Relaxed structures from a DFT study of the etch step *AuF + *F → AuF2(g) (the Au is an adatom, and takes F from the terrace) on Au(111) with 7.7 F per nm² on its terrace

They can include metastable forms and reference structures, such as a clean host or a free molecule. Learned potentials proposed many of the starting structures, and made any amorphous part.

A slab (Au65F10), relaxed in r2SCAN+rVV10 with the first 32 atoms held:
75
Lattice="11.5975 0 0 -5.7987 10.0437 0 0 0 25" pbc="T T F"
Au 0 1.674 6
Au 2.899 1.674 6
Au 5.799 1.674 6
Au 8.698 1.674 6
Au -1.45 4.185 6
Au 1.45 4.185 6
Au 4.349 4.185 6
Au 7.248 4.185 6
Au -2.899 6.696 6
Au 0 6.696 6
Au 2.899 6.696 6
Au 5.799 6.696 6
Au -4.349 9.207 6
Au -1.45 9.207 6
Au 1.45 9.207 6
Au 4.349 9.207 6
Au 1.45 0.837 8.367
Au 4.349 0.837 8.367
Au 7.248 0.837 8.367
Au 10.148 0.837 8.367
Au 0 3.348 8.367
Au 2.899 3.348 8.367
Au 5.799 3.348 8.367
Au 8.698 3.348 8.367
Au -1.45 5.859 8.367
Au 1.45 5.859 8.367
Au 4.349 5.859 8.367
Au 7.248 5.859 8.367
Au -2.899 8.37 8.367
Au 0 8.37 8.367
Au 2.899 8.37 8.367
Au 5.799 8.37 8.367
Au 5.805 0.009 10.716
Au 8.696 0.008 10.706
Au -1.442 2.507 10.724
Au 1.439 2.501 10.69
Au 4.348 2.496 10.726
Au 7.248 2.515 10.724
Au 0.012 5.033 10.714
Au 2.906 5.017 10.727
Au 5.798 5.021 10.701
Au 8.702 5.007 10.74
Au -1.438 7.527 10.721
Au 1.455 7.533 10.703
Au 4.347 7.53 10.716
Au 7.241 7.533 10.723
Au -2.898 10.037 10.735
Au 5.798 10.04 10.719
Au 4.283 9.172 12.95
Au 0.094 1.701 12.993
Au 8.706 1.787 13.015
Au 1.459 4.148 13.047
Au 7.284 4.156 13.028
Au -1.54 4.264 13.048
Au 5.76 6.549 13.029
Au -2.76 6.801 13.011
Au -4.301 9.136 13.023
Au 1.375 9.138 12.962
Au -1.515 9.3 13.049
Au 5.703 1.661 13.063
Au 2.964 1.76 13.08
Au 4.302 4.194 13.065
Au 0.059 6.564 13.081
Au 2.9 6.591 13.081
F 7.207 0.828 14.508
F 10.221 0.855 14.476
F 5.763 8.193 14.507
F 1.802 0.731 14.629
F 5.853 3.462 14.647
F 7.679 5.905 14.588
F -0.537 8.056 14.616
F 2.661 8.215 14.6
F -0.282 3.632 14.664
Au 2.819 4.943 15.214
F 2.785 4.653 17.11

A slab (Au65F10), relaxed in r2SCAN+rVV10 with the first 32 atoms held:
75
Lattice="11.5975 0 0 -5.7987 10.0437 0 0 0 25" pbc="T T F"
Au 0 1.674 6
Au 2.899 1.674 6
Au 5.799 1.674 6
Au 8.698 1.674 6
Au -1.45 4.185 6
Au 1.45 4.185 6
Au 4.349 4.185 6
Au 7.248 4.185 6
Au -2.899 6.696 6
Au 0 6.696 6
Au 2.899 6.696 6
Au 5.799 6.696 6
Au -4.349 9.207 6
Au -1.45 9.207 6
Au 1.45 9.207 6
Au 4.349 9.207 6
Au 1.45 0.837 8.367
Au 4.349 0.837 8.367
Au 7.248 0.837 8.367
Au 10.148 0.837 8.367
Au 0 3.348 8.367
Au 2.899 3.348 8.367
Au 5.799 3.348 8.367
Au 8.698 3.348 8.367
Au -1.45 5.859 8.367
Au 1.45 5.859 8.367
Au 4.349 5.859 8.367
Au 7.248 5.859 8.367
Au -2.899 8.37 8.367
Au 0 8.37 8.367
Au 2.899 8.37 8.367
Au 5.799 8.37 8.367
Au 0.001 0.015 10.731
Au 2.899 0.032 10.722
Au 8.699 0.008 10.703
Au -1.429 2.521 10.727
Au 1.459 2.523 10.694
Au 7.26 2.521 10.712
Au -2.906 5.038 10.737
Au 2.951 4.996 10.682
Au 5.775 4.992 10.725
Au 0.016 5.051 10.697
Au 1.45 7.533 10.705
Au 4.365 7.531 10.697
Au 7.225 7.533 10.728
Au -1.476 7.553 10.717
Au 5.803 0.003 10.753
Au 4.367 2.528 10.769
Au 0.097 1.822 13.022
Au 8.764 1.796 13.001
Au 7.252 4.104 13.016
Au 1.531 4.2 12.956
Au -1.525 4.334 13.008
Au 5.755 6.445 13.013
Au 2.989 6.619 12.951
Au -2.862 6.823 13.034
Au -0.053 6.758 13.022
Au 1.392 9.175 13.023
Au 4.289 9.166 12.954
Au -4.365 9.327 12.978
Au 5.75 1.734 13.056
Au 3.069 1.848 13.071
Au -1.361 9.332 13.081
F 5.782 8.114 14.438
F 10.286 0.828 14.48
F 7.279 1.068 14.545
Au 3.821 4.49 14.528
F 7.635 5.688 14.594
F 2.657 8.398 14.637
F -2.83 8.854 14.606
F 1.721 1.548 14.683
F 5.627 3.478 14.729
F -0.404 3.792 14.703
Au 1.635 5.77 15.127
F -0.151 6.896 15.268

A slab (Au65F10), relaxed in r2SCAN+rVV10 with the first 32 atoms held:
75
Lattice="11.5975 0 0 -5.7987 10.0437 0 0 0 25" pbc="T T F"
Au 0 1.674 6
Au 2.899 1.674 6
Au 5.799 1.674 6
Au 8.698 1.674 6
Au -1.45 4.185 6
Au 1.45 4.185 6
Au 4.349 4.185 6
Au 7.248 4.185 6
Au -2.899 6.696 6
Au 0 6.696 6
Au 2.899 6.696 6
Au 5.799 6.696 6
Au -4.349 9.207 6
Au -1.45 9.207 6
Au 1.45 9.207 6
Au 4.349 9.207 6
Au 1.45 0.837 8.367
Au 4.349 0.837 8.367
Au 7.248 0.837 8.367
Au 10.148 0.837 8.367
Au 0 3.348 8.367
Au 2.899 3.348 8.367
Au 5.799 3.348 8.367
Au 8.698 3.348 8.367
Au -1.45 5.859 8.367
Au 1.45 5.859 8.367
Au 4.349 5.859 8.367
Au 7.248 5.859 8.367
Au -2.899 8.37 8.367
Au 0 8.37 8.367
Au 2.899 8.37 8.367
Au 5.799 8.37 8.367
Au -0.007 0.012 10.703
Au 2.898 0.003 10.722
Au 8.693 0.007 10.709
Au 1.45 2.516 10.72
Au 4.343 2.508 10.699
Au 7.226 2.504 10.721
Au 10.13 2.517 10.698
Au -2.89 5.027 10.722
Au 0.004 5.004 10.718
Au 2.902 5.032 10.726
Au 5.821 5.026 10.737
Au -1.451 7.536 10.732
Au 1.468 7.526 10.714
Au 4.356 7.541 10.7
Au 7.247 7.53 10.723
Au -0.006 10.029 10.739
Au -0.012 1.721 12.957
Au 8.604 1.69 13.02
Au 3.011 1.759 13.021
Au -1.442 4.206 12.982
Au -2.99 6.596 13.041
Au 0.165 6.761 13.001
Au -1.418 9.125 13.035
Au 4.24 9.142 12.976
Au -4.443 9.231 12.957
Au 1.361 9.312 13.043
Au 5.856 1.764 13.074
Au 1.568 4.249 13.088
Au 4.392 4.167 13.086
Au 7.149 4.217 13.092
Au 5.793 6.588 13.097
Au 2.979 6.653 13.087
F 10.049 0.827 14.499
F 1.628 0.997 14.508
F -1.204 6.159 14.536
F -3.042 8.336 14.505
F 4.793 0.67 14.642
F 0.076 3.519 14.577
F 8.555 3.559 14.619
F 5.502 8.112 14.608
F 2.214 8.204 14.681
Au 3.032 4.996 15.224
F 3.456 4.949 17.096

A slab (Au64F8), relaxed in r2SCAN+rVV10 with the first 32 atoms held:
72
Lattice="11.5975 0 0 -5.7987 10.0437 0 0 0 25" pbc="T T F"
Au 0 1.674 6
Au 2.899 1.674 6
Au 5.799 1.674 6
Au 8.698 1.674 6
Au -1.45 4.185 6
Au 1.45 4.185 6
Au 4.349 4.185 6
Au 7.248 4.185 6
Au -2.899 6.696 6
Au 0 6.696 6
Au 2.899 6.696 6
Au 5.799 6.696 6
Au -4.349 9.207 6
Au -1.45 9.207 6
Au 1.45 9.207 6
Au 4.349 9.207 6
Au 1.45 0.837 8.367
Au 4.349 0.837 8.367
Au 7.248 0.837 8.367
Au 10.148 0.837 8.367
Au 0 3.348 8.367
Au 2.899 3.348 8.367
Au 5.799 3.348 8.367
Au 8.698 3.348 8.367
Au -1.45 5.859 8.367
Au 1.45 5.859 8.367
Au 4.349 5.859 8.367
Au 7.248 5.859 8.367
Au -2.899 8.37 8.367
Au 0 8.37 8.367
Au 2.899 8.37 8.367
Au 5.799 8.37 8.367
Au -0.007 0.016 10.698
Au 8.697 0.016 10.701
Au -1.458 2.528 10.731
Au 1.456 2.513 10.7
Au 4.332 2.501 10.703
Au 7.231 2.507 10.72
Au -2.896 5.026 10.728
Au -0.004 5.012 10.706
Au 2.926 5.048 10.707
Au 5.816 5.031 10.733
Au -4.349 7.541 10.744
Au -1.456 7.539 10.737
Au 1.47 7.527 10.72
Au 4.355 7.545 10.711
Au -2.901 10.042 10.727
Au -0.002 10.034 10.731
Au 8.57 1.723 13.036
Au -0.008 1.816 12.998
Au 2.985 1.751 13.033
Au -3.002 6.6 13.032
Au 0.172 6.753 13.007
Au -1.401 9.118 13.033
Au 4.242 9.166 12.958
Au 1.371 9.316 13.034
Au -4.464 9.367 12.989
Au 5.82 1.782 13.082
Au -1.306 4.234 13.06
Au 1.507 4.211 13.058
Au 4.321 4.17 13.115
Au 7.131 4.216 13.086
Au 2.959 6.566 13.117
Au 5.77 6.573 13.089
F 9.999 0.879 14.51
F -3.132 8.404 14.472
F 8.714 3.749 14.596
F -1.227 6.208 14.577
F 2.324 8.104 14.63
F 5.53 8.155 14.571
F 4.765 0.628 14.658
F 1.52 1.503 14.658

A slab (Au64F8), relaxed in r2SCAN+rVV10 with the first 32 atoms held:
72
Lattice="11.5975 0 0 -5.7987 10.0437 0 0 0 25" pbc="T T F"
Au 0 1.674 6
Au 2.899 1.674 6
Au 5.799 1.674 6
Au 8.698 1.674 6
Au -1.45 4.185 6
Au 1.45 4.185 6
Au 4.349 4.185 6
Au 7.248 4.185 6
Au -2.899 6.696 6
Au 0 6.696 6
Au 2.899 6.696 6
Au 5.799 6.696 6
Au -4.349 9.207 6
Au -1.45 9.207 6
Au 1.45 9.207 6
Au 4.349 9.207 6
Au 1.45 0.837 8.367
Au 4.349 0.837 8.367
Au 7.248 0.837 8.367
Au 10.148 0.837 8.367
Au 0 3.348 8.367
Au 2.899 3.348 8.367
Au 5.799 3.348 8.367
Au 8.698 3.348 8.367
Au -1.45 5.859 8.367
Au 1.45 5.859 8.367
Au 4.349 5.859 8.367
Au 7.248 5.859 8.367
Au -2.899 8.37 8.367
Au 0 8.37 8.367
Au 2.899 8.37 8.367
Au 5.799 8.37 8.367
Au 0.015 0.005 10.721
Au 8.697 0.001 10.743
Au -1.427 2.503 10.717
Au 1.464 2.507 10.727
Au 4.367 2.502 10.706
Au 7.273 2.503 10.706
Au -2.894 5.019 10.72
Au 2.911 5.004 10.692
Au 5.816 5.006 10.7
Au -4.344 7.532 10.725
Au -1.431 7.522 10.691
Au 1.467 7.513 10.717
Au 4.358 7.525 10.707
Au -2.887 10.033 10.712
Au 0.003 10.025 10.733
Au 0.002 5.021 10.773
Au 3.063 1.608 13.002
Au 8.645 1.67 13.027
Au 0.029 1.776 13.014
Au 4.375 4.236 12.951
Au 7.296 4.239 13.029
Au -2.833 6.586 13.05
Au 2.812 6.698 13.021
Au 4.409 9.01 13.022
Au -4.37 9.118 13.024
Au -1.348 9.195 13.037
Au 5.855 1.524 13.055
Au -1.338 4.218 13.107
Au 1.412 4.247 13.085
Au -0.017 6.662 13.101
Au 5.948 6.68 13.071
Au 1.603 9.229 13.082
F 10.185 0.61 14.499
F 1.518 0.76 14.512
F 5.871 3.182 14.531
F 2.834 3.418 14.551
F 8.928 3.362 14.649
F 4.35 6.257 14.602
F -2.569 8.18 14.614
F 0.629 8.092 14.718

A slab (Au64F8), relaxed in r2SCAN+rVV10 with the first 32 atoms held:
72
Lattice="11.5975 0 0 -5.7987 10.0437 0 0 0 25" pbc="T T F"
Au 0 1.674 6
Au 2.899 1.674 6
Au 5.799 1.674 6
Au 8.698 1.674 6
Au -1.45 4.185 6
Au 1.45 4.185 6
Au 4.349 4.185 6
Au 7.248 4.185 6
Au -2.899 6.696 6
Au 0 6.696 6
Au 2.899 6.696 6
Au 5.799 6.696 6
Au -4.349 9.207 6
Au -1.45 9.207 6
Au 1.45 9.207 6
Au 4.349 9.207 6
Au 1.45 0.837 8.367
Au 4.349 0.837 8.367
Au 7.248 0.837 8.367
Au 10.148 0.837 8.367
Au 0 3.348 8.367
Au 2.899 3.348 8.367
Au 5.799 3.348 8.367
Au 8.698 3.348 8.367
Au -1.45 5.859 8.367
Au 1.45 5.859 8.367
Au 4.349 5.859 8.367
Au 7.248 5.859 8.367
Au -2.899 8.37 8.367
Au 0 8.37 8.367
Au 2.899 8.37 8.367
Au 5.799 8.37 8.367
Au 0.021 0.012 10.729
Au -1.439 2.497 10.718
Au 1.471 2.512 10.7
Au 7.245 2.514 10.729
Au -2.888 5.017 10.726
Au 0.017 5.017 10.72
Au 2.919 5.015 10.707
Au 5.811 5.022 10.707
Au -4.35 7.545 10.74
Au -1.444 7.515 10.734
Au 1.456 7.524 10.706
Au 4.365 7.527 10.704
Au -2.879 10.032 10.707
Au 0.024 10.04 10.708
Au 2.911 10.031 10.709
Au 4.362 2.491 10.774
Au 2.971 6.683 12.941
Au 0.072 1.606 13.044
Au 8.857 1.696 13.024
Au 1.527 4.049 13.021
Au 7.225 4.053 13.028
Au -1.538 4.257 13.023
Au -0.032 6.625 13.031
Au 5.91 6.74 13.043
Au -1.527 9.276 13.023
Au 1.476 9.256 12.97
Au 5.757 1.636 13.129
Au 2.975 1.696 13.101
Au 4.392 4.08 13.077
Au -2.804 6.772 13.095
Au -4.313 9.119 13.117
Au 4.504 9.263 13.058
F 1.519 5.71 14.52
F -0.106 8.456 14.542
F 3.061 8.482 14.529
F -0.394 3.206 14.598
F 7.819 5.452 14.639
F 4.724 5.671 14.591
F 1.915 0.574 14.738
F 7.403 1.386 14.652

A molecule (AuF2, net moment 1 μB), relaxed in r2SCAN+rVV10:
3
AuF2
Au 0 -0.002 0.001
F 1.826 0.408 0.071
F -1.826 -0.407 -0.072

A slab (Au65F10), relaxed in r2SCAN+rVV10 with the first 32 atoms held:
75
Lattice="11.5975 0 0 -5.7987 10.0437 0 0 0 25" pbc="T T F"
Au 0 1.674 6
Au 2.899 1.674 6
Au 5.799 1.674 6
Au 8.698 1.674 6
Au -1.45 4.185 6
Au 1.45 4.185 6
Au 4.349 4.185 6
Au 7.248 4.185 6
Au -2.899 6.696 6
Au 0 6.696 6
Au 2.899 6.696 6
Au 5.799 6.696 6
Au -4.349 9.207 6
Au -1.45 9.207 6
Au 1.45 9.207 6
Au 4.349 9.207 6
Au 1.45 0.837 8.367
Au 4.349 0.837 8.367
Au 7.248 0.837 8.367
Au 10.148 0.837 8.367
Au 0 3.348 8.367
Au 2.899 3.348 8.367
Au 5.799 3.348 8.367
Au 8.698 3.348 8.367
Au -1.45 5.859 8.367
Au 1.45 5.859 8.367
Au 4.349 5.859 8.367
Au 7.248 5.859 8.367
Au -2.899 8.37 8.367
Au 0 8.37 8.367
Au 2.899 8.37 8.367
Au 5.799 8.37 8.367
Au 1.454 2.512 10.683
Au 4.365 2.504 10.746
Au 7.258 2.497 10.737
Au 10.131 2.501 10.708
Au -2.881 5.013 10.729
Au 0.006 5.034 10.718
Au 2.909 5.019 10.692
Au 5.811 5.02 10.702
Au -4.341 7.527 10.714
Au -1.441 7.522 10.744
Au 1.448 7.528 10.733
Au 4.355 7.53 10.731
Au -5.789 10.039 10.706
Au -2.896 10.039 10.721
Au 0 10.037 10.703
Au 2.901 10.039 10.73
Au 0.066 1.703 12.993
Au 1.515 4.133 12.986
Au 7.208 4.065 13.04
Au -2.852 6.64 13.017
Au 5.931 6.58 12.996
Au 2.932 6.743 13.001
Au 1.545 9.221 13.018
Au 4.292 9.168 13.024
Au -4.378 9.317 13.021
Au -1.41 9.31 13.006
Au 2.908 1.649 13.079
Au 5.709 1.695 13.093
Au 8.745 1.782 13.083
Au 4.329 4.063 13.059
Au -1.433 4.168 13.051
Au -0.1 6.611 13.09
F 5.778 8.231 14.524
F -2.892 8.426 14.525
F 0.122 8.421 14.546
F 10.196 0.82 14.614
F 7.156 1.098 14.63
F 4.409 5.628 14.569
F 1.509 5.893 14.581
F 7.98 5.243 14.688
F -0.88 3.922 15.298
F 2.525 1.933 15.409
Au 0.824 2.927 15.368

A slab (Au65F10), relaxed in r2SCAN+rVV10 with the first 32 atoms held:
75
Lattice="11.5975 0 0 -5.7987 10.0437 0 0 0 25" pbc="T T F"
Au 0 1.674 6
Au 2.899 1.674 6
Au 5.799 1.674 6
Au 8.698 1.674 6
Au -1.45 4.185 6
Au 1.45 4.185 6
Au 4.349 4.185 6
Au 7.248 4.185 6
Au -2.899 6.696 6
Au 0 6.696 6
Au 2.899 6.696 6
Au 5.799 6.696 6
Au -4.349 9.207 6
Au -1.45 9.207 6
Au 1.45 9.207 6
Au 4.349 9.207 6
Au 1.45 0.837 8.367
Au 4.349 0.837 8.367
Au 7.248 0.837 8.367
Au 10.148 0.837 8.367
Au 0 3.348 8.367
Au 2.899 3.348 8.367
Au 5.799 3.348 8.367
Au 8.698 3.348 8.367
Au -1.45 5.859 8.367
Au 1.45 5.859 8.367
Au 4.349 5.859 8.367
Au 7.248 5.859 8.367
Au -2.899 8.37 8.367
Au 0 8.37 8.367
Au 2.899 8.37 8.367
Au 5.799 8.37 8.367
Au 0 0.009 10.71
Au 2.898 0.019 10.71
Au 5.814 0.016 10.715
Au 8.702 0 10.735
Au 1.455 2.523 10.737
Au 4.349 2.524 10.746
Au 7.246 2.513 10.725
Au 10.143 2.51 10.724
Au -2.897 5.022 10.718
Au -0.018 5.009 10.708
Au 2.917 5.017 10.708
Au 5.801 5.022 10.731
Au -4.339 7.53 10.74
Au 1.454 7.528 10.687
Au -1.439 7.556 10.711
Au 4.355 7.55 10.71
Au 5.832 1.576 13.05
Au 8.579 1.705 13.024
Au -0.101 1.751 13.005
Au 7.265 4.307 13.008
Au 0.039 6.728 13.005
Au 5.849 6.692 13.024
Au -2.988 6.773 13.049
Au 2.86 6.763 13.002
Au -1.415 9.098 13.031
Au 4.326 9.135 13.028
Au -4.219 9.372 13.018
Au 2.948 1.78 13.053
Au 1.455 4.215 13.054
Au 4.234 4.199 13.084
Au -1.312 4.279 13.082
Au 1.453 9.223 13.063
F 5.79 3.295 14.524
F 4.285 0.507 14.643
F 9.788 0.668 14.587
F 1.35 1.634 14.638
F 8.83 3.628 14.575
F 4.387 5.969 14.631
F 6.136 8.51 14.567
F -1.637 6.521 14.709
F 1.429 4.781 15.337
Au 1.438 6.753 15.376
F 1.433 8.727 15.357

A slab (Au65F10), relaxed in r2SCAN+rVV10 with the first 32 atoms held:
75
Lattice="11.5975 0 0 -5.7987 10.0437 0 0 0 25" pbc="T T F"
Au 0 1.674 6
Au 2.899 1.674 6
Au 5.799 1.674 6
Au 8.698 1.674 6
Au -1.45 4.185 6
Au 1.45 4.185 6
Au 4.349 4.185 6
Au 7.248 4.185 6
Au -2.899 6.696 6
Au 0 6.696 6
Au 2.899 6.696 6
Au 5.799 6.696 6
Au -4.349 9.207 6
Au -1.45 9.207 6
Au 1.45 9.207 6
Au 4.349 9.207 6
Au 1.45 0.837 8.367
Au 4.349 0.837 8.367
Au 7.248 0.837 8.367
Au 10.148 0.837 8.367
Au 0 3.348 8.367
Au 2.899 3.348 8.367
Au 5.799 3.348 8.367
Au 8.698 3.348 8.367
Au -1.45 5.859 8.367
Au 1.45 5.859 8.367
Au 4.349 5.859 8.367
Au 7.248 5.859 8.367
Au -2.899 8.37 8.367
Au 0 8.37 8.367
Au 2.899 8.37 8.367
Au 5.799 8.37 8.367
Au 8.69 0.014 10.697
Au 11.582 0.004 10.723
Au -1.449 2.513 10.739
Au 1.433 2.508 10.703
Au 4.346 2.517 10.678
Au -2.896 5.017 10.722
Au 0.003 5.019 10.735
Au 2.906 5.046 10.712
Au 5.797 5.02 10.714
Au -1.45 7.531 10.742
Au 1.456 7.521 10.721
Au 7.238 7.525 10.697
Au -2.907 10.032 10.685
Au -0.018 10.041 10.721
Au 7.237 2.519 10.762
Au 4.34 7.542 10.76
Au 2.922 1.597 12.963
Au 8.59 1.6 13.031
Au 1.482 4.065 13.023
Au -1.326 4.165 13.03
Au 4.333 4.183 13.024
Au 7.15 4.21 13.039
Au -3.066 6.69 12.979
Au 0.043 6.815 13.03
Au -1.48 9.164 13.048
Au -4.495 9.309 13.022
Au 1.315 9.292 12.989
Au -0.005 1.709 13.084
Au 5.799 1.778 13.08
Au 2.934 6.598 13.128
Au 5.692 6.769 13.076
Au 4.32 9.135 13.062
F 8.753 3.405 14.513
F -1.548 6.029 14.482
F 9.991 0.702 14.6
F 1.348 5.663 14.627
F 2.45 8.348 14.587
F -3.216 8.547 14.591
F 4.88 0.651 14.712
F 6.567 5.698 14.722
F 4.119 3.822 15.3
F 0.819 1.695 15.391
Au 2.464 2.746 15.358
